Relaxed point defects in ZnBe2Se3 (Cc)

Each is one defect in a periodic cell, named by the atoms that it adds and removes. Nearby atoms may have rearranged, and its site needn't be the most stable one. Unless it was free, the lattice is the bulk crystal's, which may come from another functional.

Ir in place of one Zn atom (Be16IrSe24Zn7, charge +1, atomic moments summing to 1.5 μB), relaxed in r2SCAN:
48
Lattice="-5.3859 5.6612 6.1481 -5.3859 -5.6612 6.1481 7.6481 5.6612 6.1447" pbc="T T T"
Se 0.119 1.083 2.36
Zn -1.053 -1.005 3.038
Se -4.418 0.92 5.336
Se -0.972 2.949 5.315
Se -4.24 -2.679 5.405
Se -0.99 -1.07 5.459
Se -4.253 4.555 5.528
Se 2.26 4.58 5.485
Zn -2.123 0.97 6.139
Be 1.138 2.783 6.145
Be -5.404 2.742 6.17
Be -2.098 4.719 6.156
Be 4.366 4.675 6.168
Se -2.013 -2.957 8.414
Se -5.471 -0.911 8.411
Se -5.283 2.68 8.419
Se 1.225 2.689 8.412
Se -2.196 4.72 8.397
Se 4.292 4.731 8.425
Se -2.042 1.074 8.562
Se 1.21 6.742 8.557
Be -6.455 -2.743 9.202
Zn -3.173 -0.975 9.219
Be -6.454 0.947 9.236
Be 0.077 0.94 9.187
Be -3.172 2.873 9.233
Be 3.316 2.855 9.217
Zn 0.096 4.689 9.215
Be -3.116 6.598 9.199
Be 3.315 6.603 9.237
Se -6.544 0.923 11.479
Se -0.066 0.923 11.492
Se -3.103 2.968 11.488
Se -3.305 6.586 11.451
Se 0.156 8.624 11.495
Se 0.132 4.588 11.632
Zn -4.244 0.974 12.288
Ir 2.258 0.961 12.277
Be -7.474 2.776 12.317
Be -1.01 2.822 12.317
Be -4.256 4.713 12.289
Be 2.232 4.751 12.319
Zn -1.006 6.636 12.275
Se -4.345 4.734 14.549
Se -0.91 2.694 14.58
Se -0.929 6.74 14.707
Be -5.299 2.874 15.381
Zn -2.062 4.699 15.357

Ir in place of one Zn atom (Be16IrSe24Zn7, charge +3), loosely relaxed in r2SCAN:
48
Lattice="-5.3859 5.6612 6.1481 -5.3859 -5.6612 6.1481 7.6481 5.6612 6.1447" pbc="T T T"
Se 0.096 1.064 2.434
Zn -1.102 -1.081 3.065
Se -4.415 0.918 5.343
Se -1.006 2.977 5.329
Se -4.274 -2.807 5.375
Se -1.026 -1.084 5.472
Se 2.27 4.596 5.479
Se -4.293 4.707 5.501
Be 1.141 2.802 6.138
Zn -2.122 0.977 6.155
Be 4.366 4.623 6.198
Be -2.044 4.789 6.178
Se -2.02 -2.966 8.421
Se -5.456 -0.926 8.408
Se -5.258 2.689 8.412
Se 1.222 2.697 8.392
Se -2.194 4.716 8.397
Se 4.27 4.724 8.449
Se -2.034 1.067 8.588
Se 1.202 6.741 8.556
Be 0.105 0.936 9.097
Be 3.306 2.809 9.134
Be -6.498 -2.683 9.236
Zn -3.162 -0.982 9.217
Be -6.42 0.946 9.199
Be -3.152 2.87 9.238
Zn 0.105 4.692 9.203
Be -3.049 6.579 9.228
Be 3.299 6.602 9.248
Se -6.509 0.928 11.45
Se -0.024 0.921 11.463
Se -3.086 2.962 11.488
Se -3.332 6.585 11.457
Se 0.163 8.629 11.494
Se 0.126 4.596 11.626
Zn -1.009 6.642 12.245
Zn -4.219 0.982 12.294
Be -7.42 2.72 12.346
Be -4.255 4.698 12.28
Be 2.203 4.766 12.333
Be 2.222 8.396 12.329
Ir 2.184 0.978 12.378
Be -1.011 2.875 12.352
Se -4.349 4.715 14.536
Se -0.925 2.699 14.608
Se -0.898 6.737 14.672
Zn -2.064 4.736 15.265
Be -5.299 2.864 15.378

Ir in place of one Zn atom (Be16IrSe24Zn7, charge -1, atomic moments summing to 1.5 μB), relaxed in r2SCAN:
48
Lattice="-5.3859 5.6612 6.1481 -5.3859 -5.6612 6.1481 7.6481 5.6612 6.1447" pbc="T T T"
Se 0.087 1.088 2.313
Zn -1.022 -0.919 3.035
Se -4.237 -2.543 5.343
Se -4.416 0.918 5.335
Se -0.95 2.955 5.336
Se -0.977 -1.086 5.474
Se -4.248 4.411 5.506
Se 2.268 4.59 5.489
Ir -5.139 -4.707 5.956
Zn -2.109 0.965 6.129
Be 4.417 4.765 6.133
Be -2.165 -2.857 6.156
Be -5.396 2.723 6.178
Be 1.143 2.782 6.162
Be -2.161 4.67 6.162
Se -2.047 -2.97 8.423
Se -5.494 -0.919 8.419
Se -5.313 2.678 8.443
Se 1.221 2.696 8.423
Se -2.235 4.729 8.417
Se 4.312 4.75 8.384
Se -2.056 1.077 8.555
Se 1.199 6.74 8.556
Be -6.422 -2.822 9.203
Zn -3.195 -0.972 9.217
Be -3.197 2.866 9.238
Zn 0.065 4.686 9.221
Be -3.239 6.607 9.217
Be 3.331 6.606 9.221
Be -6.481 0.94 9.253
Be 0.066 0.945 9.264
Be 3.327 2.914 9.259
Se -6.591 0.914 11.5
Se 0.051 0.927 11.486
Se -3.099 2.955 11.499
Se -3.286 6.583 11.483
Se 0.15 8.629 11.492
Se 0.124 4.59 11.638
Zn -4.285 0.971 12.277
Be -0.954 2.741 12.29
Be -4.258 4.712 12.308
Be 2.242 4.751 12.309
Zn -1 6.646 12.306
Se -0.896 2.685 14.551
Se -4.348 4.736 14.559
Se -0.954 6.744 14.733
Be -5.32 2.879 15.38
Zn -2.063 4.671 15.412

Ir in place of one Zn atom (Be16IrSe24Zn7, charge -3), loosely relaxed in r2SCAN:
48
Lattice="-5.3859 5.6612 6.1481 -5.3859 -5.6612 6.1481 7.6481 5.6612 6.1447" pbc="T T T"
Se 0.068 1.135 2.547
Zn -1.051 -0.918 3.046
Be -1.063 2.884 3.273
Se -4.051 -2.592 5.191
Se -4.464 1.035 5.283
Se -1.006 -1.012 5.492
Se -1.015 3.023 5.482
Se 2.221 4.582 5.462
Se -4.361 4.813 5.572
Zn -2.249 1.004 6.087
Be 4.369 4.727 6.083
Be 1.107 2.814 6.191
Be -2.24 4.801 6.175
Se 4.303 4.79 8.329
Se -2.045 -2.956 8.397
Se -5.346 2.717 8.372
Se 1.221 2.704 8.427
Se -2.242 4.778 8.428
Se -5.52 -0.965 8.472
Se -2.129 1.107 8.51
Se 1.199 6.75 8.514
Zn -3.212 -0.965 9.179
Be -6.467 0.947 9.204
Be 0.012 0.934 9.169
Be -3.274 2.914 9.244
Be 3.375 2.92 9.194
Zn 0.076 4.692 9.245
Be 3.339 6.671 9.247
Be -3.229 6.64 9.267
Se -0.151 0.814 11.315
Se -3.187 3.023 11.425
Se -6.542 0.945 11.468
Se -3.277 6.631 11.514
Se 0.146 8.63 11.452
Se 0.077 4.561 11.633
Zn -4.232 1.047 12.218
Be -4.282 4.716 12.245
Be 2.316 8.552 12.217
Be -7.495 2.819 12.257
Zn -0.947 6.617 12.275
Ir 1.995 1.482 12.446
Be 0.077 2.511 12.637
Be 1.94 3.695 12.565
Se -4.341 4.734 14.515
Se -0.861 2.745 14.665
Se -0.927 6.748 14.678
Be -5.321 2.886 15.35
Zn -2.068 4.722 15.472

Ir in place of one Zn atom (Be16IrSe24Zn7, charge -2, atomic moments summing to 0.8 μB), loosely relaxed in r2SCAN:
48
Lattice="-5.3859 5.6612 6.1481 -5.3859 -5.6612 6.1481 7.6481 5.6612 6.1447" pbc="T T T"
Se 0.06 1.146 2.445
Zn -1.038 -0.924 3.041
Be -1.062 2.884 3.261
Se -3.997 -2.553 5.286
Se -4.453 1.043 5.301
Se 2.093 0.971 5.333
Se -0.988 -0.984 5.475
Se -1.016 3.017 5.467
Se 2.198 4.561 5.487
Se -4.357 4.803 5.529
Zn -2.237 1.014 6.115
Be 4.312 4.645 6.144
Be 1.092 2.791 6.204
Be -2.231 4.808 6.157
Se -2.022 -2.941 8.403
Se -5.333 2.721 8.368
Se -2.248 4.771 8.409
Se 4.292 4.759 8.384
Se -5.517 -0.974 8.459
Se -2.111 1.098 8.545
Se 1.223 2.682 8.463
Se 1.211 6.746 8.525
Zn -3.211 -0.968 9.199
Be 0.022 0.911 9.213
Be -6.458 0.954 9.189
Be 3.368 2.891 9.24
Zn 0.067 4.691 9.203
Be -3.216 6.645 9.219
Be -3.266 2.912 9.258
Be 3.341 6.661 9.264
Se -0.243 0.79 11.415
Se -3.181 3.032 11.437
Se -6.523 0.945 11.452
Se 0.135 8.619 11.47
Se 0.069 4.581 11.601
Zn -4.216 1.053 12.232
Be -4.275 4.727 12.244
Be 2.305 8.551 12.222
Ir 1.968 1.507 12.282
Be -7.398 2.827 12.285
Zn -0.979 6.622 12.276
Be 1.922 3.786 12.533
Be 0.012 2.585 12.59
Se -4.344 4.733 14.525
Se -0.847 2.727 14.651
Se -0.929 6.748 14.684
Be -5.306 2.878 15.367
Zn -2.056 4.7 15.425

Ir in place of one Zn atom (Be16IrSe24Zn7, atomic moments summing to 2.3 μB), relaxed in r2SCAN:
48
Lattice="-5.3859 5.6612 6.1481 -5.3859 -5.6612 6.1481 7.6481 5.6612 6.1447" pbc="T T T"
Se 0.078 1.081 2.456
Zn -1.055 -0.987 3.059
Se -4.218 -2.674 5.336
Se -4.42 0.922 5.327
Se -0.968 2.968 5.348
Se -0.987 -1.083 5.484
Se -4.234 4.556 5.48
Se 2.261 4.577 5.481
Zn -2.122 0.97 6.126
Be 4.38 4.71 6.146
Ir -5.386 -4.693 6.154
Be -5.386 -0.944 6.151
Be -5.375 2.774 6.154
Be 1.14 2.779 6.161
Be -2.122 4.718 6.16
Se -2.034 -2.973 8.418
Se -5.477 -0.927 8.403
Se -5.291 2.686 8.414
Se 1.226 2.689 8.418
Se -2.219 4.736 8.408
Se 4.3 4.738 8.396
Se -2.06 1.077 8.548
Se 1.203 6.74 8.552
Be -6.449 -2.772 9.235
Zn -3.182 -0.979 9.21
Be -6.452 0.942 9.228
Be 0.06 0.942 9.211
Be -3.184 2.877 9.228
Be 3.335 2.877 9.221
Zn 0.079 4.684 9.209
Be -3.178 6.603 9.239
Be 3.321 6.604 9.222
Se -6.546 0.923 11.48
Se -0.062 0.924 11.46
Se -3.104 2.971 11.489
Se -3.274 6.585 11.49
Se 0.166 8.632 11.488
Se 0.146 4.575 11.626
Zn -4.248 0.973 12.279
Be -7.501 2.78 12.308
Be -0.994 2.788 12.301
Be -4.256 4.718 12.305
Zn -0.969 6.63 12.284
Se -0.9 2.686 14.559
Se -4.346 4.735 14.554
Se -0.923 6.74 14.705
Be -5.311 2.877 15.376
Zn -2.049 4.685 15.359

Ir in place of one Zn atom (Be16IrSe24Zn7, charge +2, atomic moments summing to 0.8 μB), loosely relaxed in r2SCAN:
48
Lattice="-5.3859 5.6612 6.1481 -5.3859 -5.6612 6.1481 7.6481 5.6612 6.1447" pbc="T T T"
Se 0.084 1.081 2.384
Zn -1.061 -1.038 3.063
Se -4.398 0.916 5.344
Se -0.983 2.97 5.329
Se -4.295 -2.658 5.392
Se -1.008 -1.093 5.474
Se -4.309 4.535 5.508
Se 2.284 4.601 5.485
Be 1.152 2.799 6.14
Ir -5.35 -4.706 6.152
Zn -2.103 0.969 6.152
Be -2.089 4.738 6.174
Be 4.395 4.652 6.19
Se -2.02 -2.962 8.425
Se -5.468 -0.905 8.421
Se -5.27 2.672 8.431
Se 1.224 2.708 8.397
Se -2.201 4.714 8.401
Se 4.297 4.736 8.438
Se -2.019 1.067 8.586
Se 1.209 6.739 8.56
Be 0.118 0.942 9.142
Be -6.467 -2.71 9.225
Zn -3.17 -0.974 9.222
Be -6.451 0.948 9.235
Be -3.157 2.863 9.24
Be 3.307 2.852 9.178
Zn 0.092 4.698 9.219
Be -3.097 6.587 9.203
Be 3.313 6.605 9.241
Se -3.332 6.581 11.442
Se -6.547 0.92 11.48
Se 0.024 0.928 11.487
Se -3.081 2.954 11.49
Se 0.151 8.608 11.499
Se 0.119 4.606 11.638
Zn -4.24 0.978 12.296
Be -7.46 2.75 12.345
Be -0.988 2.846 12.34
Be -4.25 4.696 12.287
Be 2.206 4.795 12.339
Zn -1.035 6.636 12.278
Be 2.22 8.356 12.335
Se -4.352 4.719 14.539
Se -0.904 2.693 14.592
Se -0.93 6.738 14.71
Zn -2.071 4.701 15.301
Be -5.3 2.863 15.385

Ir in place of one Zn atom (Be16IrSe24Zn7, charge +3), loosely relaxed in HSE06:
48
Lattice="-5.3859 5.6612 6.1481 -5.3859 -5.6612 6.1481 7.6481 5.6612 6.1447" pbc="T T T"
Se 0.094 1.076 2.422
Zn -1.097 -1.107 3.076
Se -4.429 0.921 5.346
Se 2.033 0.924 5.293
Se -1.009 2.988 5.322
Se -4.28 -2.809 5.374
Se -1.023 -1.1 5.485
Se 2.283 4.585 5.484
Se -4.296 4.713 5.515
Be 1.137 2.803 6.126
Ir -5.455 -4.681 6.233
Zn -2.126 0.977 6.161
Be 4.367 4.62 6.208
Be -2.04 4.794 6.179
Se -2.008 -2.981 8.418
Se -5.467 -0.913 8.406
Se -5.243 2.666 8.407
Se 1.225 2.683 8.376
Se -2.201 4.719 8.39
Se 4.266 4.726 8.452
Se -2.016 1.078 8.602
Se 1.207 6.754 8.571
Be 0.114 0.937 9.104
Be 3.301 2.812 9.123
Be -6.5 -2.672 9.232
Zn -3.16 -0.983 9.213
Be -6.43 0.95 9.204
Be -3.144 2.873 9.236
Zn 0.107 4.69 9.196
Be -3.048 6.577 9.22
Be 3.294 6.6 9.255
Se -6.509 0.929 11.45
Se -0.008 0.926 11.481
Se -3.079 2.971 11.481
Se 0.162 8.636 11.49
Se 0.131 4.583 11.627
Zn -1.017 6.64 12.234
Zn -4.209 0.983 12.304
Be -4.258 4.696 12.275
Be 2.194 4.769 12.338
Be 2.211 8.394 12.334
Be -7.415 2.712 12.351
Be -1.013 2.878 12.36
Se -4.365 4.721 14.524
Se -0.919 2.684 14.608
Se -0.898 6.75 14.673
Zn -2.071 4.735 15.251
Be -5.295 2.872 15.379

Ir in place of one Zn atom (Be16IrSe24Zn7, charge +2, atomic moments summing to 0.8 μB), loosely relaxed in HSE06:
48
Lattice="-5.3859 5.6612 6.1481 -5.3859 -5.6612 6.1481 7.6481 5.6612 6.1447" pbc="T T T"
Se 0.085 1.092 2.357
Zn -1.065 -1.055 3.055
Se -4.411 0.916 5.345
Se -0.982 2.981 5.315
Se -4.307 -2.659 5.399
Se -1.003 -1.105 5.476
Se -4.317 4.533 5.534
Se 2.296 4.592 5.488
Ir -5.331 -4.705 6.139
Be 1.148 2.801 6.132
Zn -2.103 0.973 6.164
Be 4.397 4.649 6.197
Be -2.094 4.738 6.17
Se -2.014 -2.977 8.419
Se -5.479 -0.897 8.42
Se -5.261 2.653 8.428
Se 1.232 2.692 8.386
Se -2.213 4.715 8.392
Se 4.284 4.734 8.437
Se -2.004 1.08 8.608
Se 1.211 6.754 8.572
Be -6.47 -2.705 9.213
Zn -3.167 -0.977 9.217
Be 0.129 0.939 9.151
Be -6.459 0.95 9.24
Be -3.154 2.867 9.244
Be 3.303 2.855 9.181
Zn 0.093 4.693 9.208
Be -3.102 6.585 9.197
Be 3.307 6.603 9.246
Se -3.349 6.582 11.432
Se -6.557 0.922 11.479
Se 0.05 0.926 11.505
Se -3.07 2.961 11.49
Se 0.157 8.619 11.495
Se 0.127 4.598 11.638
Zn -4.242 0.979 12.299
Be -7.463 2.749 12.344
Be -0.98 2.845 12.345
Be -4.253 4.694 12.284
Be 2.2 4.795 12.345
Zn -1.037 6.643 12.272
Be 2.215 8.353 12.341
Se -4.355 4.721 14.533
Se -0.905 2.681 14.592
Se -0.928 6.755 14.712
Zn -2.065 4.705 15.311
Be -5.301 2.871 15.385

Ir in place of one Zn atom (Be16IrSe24Zn7, charge +1), loosely relaxed in HSE06:
48
Lattice="-5.3859 5.6612 6.1481 -5.3859 -5.6612 6.1481 7.6481 5.6612 6.1447" pbc="T T T"
Se 0.093 1.097 2.224
Zn -1.031 -0.987 3.012
Se -4.397 0.915 5.339
Se 2.031 0.921 5.27
Se -0.964 2.968 5.29
Se -4.338 -2.519 5.409
Se -0.989 -1.102 5.451
Se 2.309 4.603 5.488
Se -4.346 4.384 5.556
Ir -5.134 -4.716 5.971
Be 1.152 2.803 6.13
Zn -2.085 0.97 6.163
Be -2.152 4.676 6.156
Be 4.434 4.696 6.18
Se -2.029 -2.969 8.409
Se -5.497 -0.88 8.431
Se -5.289 2.638 8.449
Se 1.23 2.702 8.39
Se -2.228 4.709 8.39
Se 4.295 4.747 8.42
Se -1.995 1.084 8.607
Se 1.205 6.755 8.569
Be -6.44 -2.75 9.166
Zn -3.178 -0.967 9.215
Be 0.137 0.943 9.205
Be -3.169 2.858 9.246
Be 3.296 2.91 9.236
Zn 0.075 4.695 9.215
Be -3.164 6.593 9.166
Be 3.313 6.607 9.232
Be -6.498 0.949 9.273
Se -6.61 0.917 11.506
Se 0.16 0.926 11.527
Se -3.058 2.947 11.493
Se 0.139 8.604 11.501
Se 0.112 4.615 11.647
Zn -4.273 0.977 12.293
Be -7.526 2.8 12.322
Be -0.938 2.803 12.327
Be -4.253 4.691 12.283
Zn -1.071 6.644 12.304
Be 2.189 4.839 12.353
Be 2.196 8.296 12.354
Se -4.357 4.722 14.534
Se -0.898 2.683 14.575
Se -0.969 6.76 14.753
Be -5.315 2.873 15.385
Zn -2.076 4.67 15.374

Ir in place of one Zn atom (Be16IrSe24Zn7, atomic moments summing to 2.3 μB), relaxed in HSE06:
48
Lattice="-5.3859 5.6612 6.1481 -5.3859 -5.6612 6.1481 7.6481 5.6612 6.1447" pbc="T T T"
Se 0.081 1.093 2.454
Zn -1.057 -0.99 3.059
Se -4.216 -2.668 5.335
Se -4.427 0.92 5.324
Se -0.963 2.98 5.343
Se -0.985 -1.095 5.49
Se -4.233 4.546 5.486
Se 2.269 4.567 5.487
Zn -2.12 0.975 6.128
Ir -5.379 -4.691 6.154
Be -5.389 -0.944 6.151
Be -5.375 2.769 6.155
Be 1.141 2.778 6.16
Be -2.126 4.717 6.158
Be 4.381 4.711 6.151
Se -2.026 -2.985 8.416
Se -5.486 -0.925 8.4
Se -5.284 2.674 8.413
Se 1.23 2.676 8.415
Se -2.229 4.736 8.403
Se 4.288 4.737 8.397
Se -2.051 1.09 8.56
Se 1.208 6.752 8.56
Be -6.447 -2.769 9.235
Zn -3.181 -0.98 9.207
Be -6.454 0.941 9.227
Be 0.062 0.94 9.218
Be -3.183 2.88 9.229
Be 3.335 2.877 9.223
Zn 0.079 4.682 9.206
Be -3.182 6.603 9.236
Be 3.319 6.603 9.223
Se -6.554 0.922 11.474
Se -0.059 0.923 11.464
Se -3.095 2.98 11.486
Se -3.291 6.584 11.482
Se 0.17 8.643 11.486
Se 0.148 4.567 11.634
Zn -4.248 0.977 12.278
Be -7.502 2.775 12.308
Be -0.991 2.783 12.304
Be -4.259 4.715 12.303
Zn -0.978 6.639 12.28
Se -4.356 4.735 14.548
Se -0.895 2.674 14.56
Se -0.917 6.751 14.709
Be -5.309 2.881 15.378
Zn -2.049 4.684 15.352

Ir in place of one Zn atom (Be16IrSe24Zn7, charge -1, atomic moments summing to 1.5 μB), loosely relaxed in HSE06:
48
Lattice="-5.3859 5.6612 6.1481 -5.3859 -5.6612 6.1481 7.6481 5.6612 6.1447" pbc="T T T"
Se 0.093 1.102 2.31
Zn -1.021 -0.921 3.024
Se -4.24 -2.549 5.341
Se -4.429 0.912 5.331
Se -0.942 2.968 5.332
Se -0.978 -1.091 5.478
Se -4.252 4.418 5.514
Se 2.273 4.584 5.494
Ir -5.146 -4.704 5.968
Be -2.167 -2.86 6.148
Zn -2.116 0.974 6.13
Be 4.415 4.766 6.138
Be -5.391 2.723 6.174
Be 1.148 2.779 6.16
Be -2.168 4.666 6.164
Se -2.036 -2.979 8.411
Se -5.505 -0.913 8.415
Se -5.308 2.663 8.435
Se 1.228 2.685 8.418
Se -2.246 4.731 8.415
Se 4.299 4.753 8.388
Se -2.048 1.086 8.568
Se 1.198 6.748 8.562
Be -6.418 -2.818 9.201
Zn -3.195 -0.978 9.212
Be -3.198 2.869 9.236
Zn 0.063 4.679 9.221
Be -3.239 6.612 9.213
Be 3.324 6.61 9.22
Be -6.482 0.941 9.259
Be 0.067 0.948 9.274
Be 3.329 2.914 9.259
Se -6.598 0.908 11.503
Se 0.061 0.919 11.493
Se -3.084 2.97 11.492
Se -3.305 6.576 11.474
Se 0.159 8.643 11.493
Se 0.128 4.577 11.648
Zn -4.277 0.98 12.275
Be -0.947 2.731 12.29
Be -4.264 4.706 12.311
Be 2.24 4.743 12.309
Zn -1.003 6.646 12.3
Se -0.889 2.675 14.55
Se -4.36 4.738 14.561
Se -0.946 6.754 14.736
Be -5.319 2.882 15.384
Zn -2.06 4.67 15.411

Ir in place of one Zn atom (Be16IrSe24Zn7, charge -2, atomic moments summing to 0.8 μB), relaxed in HSE06:
48
Lattice="-5.3859 5.6612 6.1481 -5.3859 -5.6612 6.1481 7.6481 5.6612 6.1447" pbc="T T T"
Se 0.061 1.166 2.416
Zn -1.034 -0.92 3.024
Be -1.054 2.883 3.264
Se -4.005 -2.559 5.294
Se -4.476 1.031 5.298
Se 2.07 0.965 5.323
Se -0.998 -0.995 5.476
Se -1.008 3.024 5.469
Se 2.215 4.557 5.495
Se -4.368 4.822 5.547
Zn -2.249 1.016 6.118
Be 1.099 2.793 6.2
Be 4.324 4.644 6.151
Be -2.243 4.801 6.157
Se -2.021 -2.957 8.401
Se -5.329 2.705 8.35
Se -2.258 4.771 8.406
Se 4.28 4.762 8.388
Se -5.524 -0.975 8.464
Se 1.23 2.667 8.457
Se 1.217 6.762 8.532
Se -2.101 1.115 8.556
Zn -3.204 -0.968 9.2
Be 0.024 0.91 9.222
Be -6.462 0.956 9.194
Be 3.369 2.895 9.246
Zn 0.073 4.687 9.2
Be -3.231 6.642 9.213
Be -3.273 2.917 9.253
Be 3.339 6.667 9.268
Se -0.227 0.788 11.422
Se -3.166 3.048 11.427
Se -6.535 0.935 11.454
Se 0.149 8.628 11.463
Se 0.076 4.569 11.612
Zn -4.213 1.061 12.231
Be -4.287 4.72 12.238
Be 2.316 8.555 12.21
Ir 1.98 1.498 12.277
Be -7.405 2.817 12.285
Zn -0.987 6.63 12.276
Be 1.921 3.783 12.544
Be 0.019 2.579 12.597
Se -4.352 4.736 14.518
Se -0.832 2.715 14.654
Se -0.926 6.759 14.692
Be -5.308 2.885 15.364
Zn -2.057 4.7 15.432

Ir in place of one Zn atom (Be16IrSe24Zn7, charge -3), relaxed in HSE06:
48
Lattice="-5.3859 5.6612 6.1481 -5.3859 -5.6612 6.1481 7.6481 5.6612 6.1447" pbc="T T T"
Se 0.073 1.153 2.526
Zn -1.048 -0.911 3.033
Be -1.058 2.882 3.273
Se -4.056 -2.596 5.197
Se -4.484 1.026 5.285
Se 2.094 0.967 5.362
Se -1.017 -1.021 5.493
Se -1.007 3.038 5.48
Se 2.235 4.575 5.479
Se -4.374 4.834 5.586
Zn -2.252 1.013 6.084
Be 4.379 4.727 6.086
Be 1.109 2.814 6.193
Be -2.253 4.798 6.175
Se 4.294 4.796 8.331
Se -2.044 -2.966 8.395
Se -5.344 2.707 8.353
Se 1.23 2.684 8.427
Se -2.257 4.779 8.425
Se -5.529 -0.967 8.479
Se -2.123 1.123 8.517
Se 1.206 6.762 8.526
Zn -3.209 -0.963 9.188
Be -6.467 0.949 9.205
Be 0.01 0.928 9.174
Be -3.282 2.919 9.239
Be 3.376 2.925 9.199
Zn 0.077 4.679 9.237
Be -3.236 6.642 9.266
Be 3.339 6.677 9.255
Se -0.135 0.813 11.321
Se -3.172 3.038 11.415
Se 0.154 8.635 11.447
Se -6.554 0.936 11.465
Se 0.086 4.54 11.634
Zn -4.227 1.055 12.223
Be -4.294 4.711 12.233
Be 2.324 8.559 12.204
Be -7.498 2.809 12.256
Zn -0.944 6.611 12.274
Ir 2.002 1.476 12.435
Be 0.085 2.504 12.648
Be 1.939 3.686 12.577
Se -4.351 4.735 14.501
Se -0.85 2.735 14.671
Se -0.922 6.762 14.687
Be -5.322 2.892 15.347
Zn -2.07 4.723 15.472
